Relaxed crystal structures

Cd4SeS3 (Pmn21), relaxed in HSEsol:
{"group": "Pmn2_1", "cell": {"a": 8.327, "b": 7.21, "c": 6.772}, "sites": [["Cd", "2a", 0, 0.1633, 0], ["Cd", "2a", 0, 0.822, 0.4842], ["Cd", "4b", 0.2439, 0.6624, 0.9834], ["Se", "2a", 0, 0.1651, 0.6118], ["S", "2a", 0, 0.8297, 0.1114], ["S", "4b", 0.2492, 0.3341, 0.1107]]}

Hg4SeS3 (Pmn21), relaxed in HSEsol:
{"group": "Pmn2_1", "cell": {"a": 8.361, "b": 7.242, "c": 6.825}, "sites": [["Hg", "2a", 0, 0.1621, 0], ["Hg", "2a", 0, 0.8219, 0.4844], ["Hg", "4b", 0.244, 0.6627, 0.9821], ["Se", "2a", 0, 0.1652, 0.612], ["S", "2a", 0, 0.8294, 0.1118], ["S", "4b", 0.2489, 0.3342, 0.1103]]}

Zn4SeS3 (Pmn21), relaxed in HSEsol:
{"group": "Pmn2_1", "cell": {"a": 7.672, "b": 6.642, "c": 6.29}, "sites": [["Zn", "2a", 0, 0.1633, 0], ["Zn", "2a", 0, 0.8208, 0.4826], ["Zn", "4b", 0.2429, 0.6618, 0.9822], ["Se", "2a", 0, 0.1651, 0.6128], ["S", "2a", 0, 0.8293, 0.1125], ["S", "4b", 0.2493, 0.3343, 0.1121]]}

Zn4SeS3 (Pmn21), relaxed in r2SCAN:
{"group": "Pmn2_1", "cell": {"a": 7.709, "b": 6.674, "c": 6.325}, "sites": [["Zn", "2a", 0, 0.1632, 0], ["Zn", "2a", 0, 0.8205, 0.4822], ["Zn", "4b", 0.2427, 0.6617, 0.9818], ["Se", "2a", 0, 0.1651, 0.6127], ["S", "2a", 0, 0.8292, 0.1125], ["S", "4b", 0.2493, 0.3343, 0.1121]]}

ZnS (P63mc), relaxed in HSEsol:
{"group": "P6_3mc", "cell": {"a": 3.791, "c": 6.209}, "sites": [["Zn", "2b", "1/3", "2/3", 0], ["S", "2b", "1/3", "2/3", 0.3747]]}

Cd4TeS3 (Pmn21), relaxed in HSEsol:
{"group": "Pmn2_1", "cell": {"a": 8.461, "b": 7.323, "c": 6.899}, "sites": [["Cd", "2a", 0, 0.1576, 0], ["Cd", "2a", 0, 0.8049, 0.4601], ["Cd", "4b", 0.2349, 0.6555, 0.9577], ["Te", "2a", 0, 0.1628, 0.5949], ["S", "2a", 0, 0.8231, 0.0939], ["S", "4b", 0.2478, 0.3351, 0.0919]]}

Zn4TeS3 (Pmn21), relaxed in HSEsol:
{"group": "Pmn2_1", "cell": {"a": 7.822, "b": 6.768, "c": 6.416}, "sites": [["Zn", "2a", 0, 0.1575, 0], ["Zn", "2a", 0, 0.8018, 0.4571], ["Zn", "4b", 0.2325, 0.6538, 0.9559], ["Te", "2a", 0, 0.1629, 0.5941], ["S", "2a", 0, 0.8222, 0.0937], ["S", "4b", 0.248, 0.3355, 0.0926]]}

ZnTe (P63mc), relaxed in HSEsol:
{"group": "P6_3mc", "cell": {"a": 4.285, "c": 7.042}, "sites": [["Zn", "2b", "1/3", "2/3", 0], ["Te", "2b", "1/3", "2/3", 0.3738]]}

Zn4Te3S (Pmn21), relaxed in HSEsol:
{"group": "Pmn2_1", "cell": {"a": 8.32, "b": 7.19, "c": 6.833}, "sites": [["Zn", "2a", 0, 0.1733, 0.968], ["Zn", "2a", 0, 0.865, 0.5097], ["Zn", "4b", 0.2687, 0.677, 0.0101], ["S", "2a", 0, 0.1711, 0.6253], ["Te", "2a", 0, 0.8409, 0.1256], ["Te", "4b", 0.2517, 0.3295, 0.1263]]}

Zn4Te3S (Pmn21), relaxed in r2SCAN:
{"group": "Pmn2_1", "cell": {"a": 8.371, "b": 7.241, "c": 6.884}, "sites": [["Zn", "2a", 0, 0.1736, 0.968], ["Zn", "2a", 0, 0.8651, 0.51], ["Zn", "4b", 0.2688, 0.6771, 0.0103], ["S", "2a", 0, 0.171, 0.6258], ["Te", "2a", 0, 0.8414, 0.1261], ["Te", "4b", 0.2516, 0.3297, 0.1267]]}
